Relaxed point defects in Ti8ON3 (C2/m)

Each is one defect in a periodic cell, named by the atoms that it adds and removes. Nearby atoms may have rearranged, and its site needn't be the most stable one. Unless it was free, the lattice is the bulk crystal's, which may come from another functional.

One interstitial N atom (N19O6Ti48), relaxed in r2SCAN with the lattice free:
73
Lattice="9.5574 0 -0.3298 -4.7787 8.9571 0.1649 0.3799 0 10.3219" pbc="T T T"
O 4.772 8.955 -0.161
Ti 8.366 1.519 0.586
Ti 3.582 1.466 0.742
Ti 3.584 4.492 0.74
Ti 3.587 7.434 0.751
Ti -1.194 4.461 0.905
Ti -1.196 7.487 0.907
Ti 6.032 2.987 1.519
Ti 6.004 5.971 1.516
Ti 1.226 2.982 1.681
Ti 1.254 5.966 1.684
Ti 1.223 8.955 1.662
Ti -3.538 8.955 1.861
N 4.866 1.491 2.399
N 4.858 4.472 2.41
N 4.85 7.459 2.412
N 0.071 1.494 2.576
N 0.079 4.48 2.575
N 0.087 7.461 2.564
Ti 3.72 2.988 3.307
Ti 3.682 5.963 3.295
Ti 3.703 8.955 3.304
Ti -1.097 2.99 3.46
Ti -1.058 5.965 3.472
Ti -1.063 8.955 3.481
Ti 6.148 1.523 4.057
Ti 6.132 4.465 4.069
Ti 1.353 4.488 4.234
Ti 1.369 7.43 4.222
Ti 1.33 1.44 4.269
Ti -3.449 7.513 4.434
N 4.965 2.988 4.985
O 4.946 5.961 4.99
N 4.815 8.955 5
N 0.186 5.965 5.15
O 0.335 8.955 5.144
O 0.167 2.992 5.155
N -2.185 8.955 5.244
Ti 8.55 1.483 5.757
Ti 3.812 1.481 5.887
Ti 3.772 4.441 5.909
Ti 3.772 7.47 5.922
Ti -1.007 4.512 6.074
Ti -0.967 7.472 6.052
Ti 6.198 2.991 6.659
Ti 6.221 5.967 6.693
Ti 1.419 5.962 6.824
Ti 1.442 2.986 6.857
Ti 1.471 8.955 6.858
Ti -3.38 8.955 6.967
N 5.069 1.492 7.567
N 5.055 4.479 7.568
N 5.05 7.459 7.58
N 0.272 1.494 7.745
N 0.276 4.474 7.733
N 0.291 7.46 7.732
Ti 3.882 2.98 8.443
Ti 3.916 5.964 8.479
Ti 3.89 8.955 8.458
Ti -0.863 2.989 8.644
Ti -0.896 5.973 8.608
Ti -0.852 8.955 8.641
Ti 6.331 1.475 9.228
Ti 6.337 4.506 9.233
Ti 1.556 1.51 9.401
Ti 1.559 4.447 9.398
Ti 1.552 7.478 9.393
Ti -3.223 7.443 9.566
O 5.146 2.983 10.146
N 5.153 5.97 10.155
N 0.374 2.983 10.32
O 0.367 5.97 10.311
N 0.37 8.955 10.307
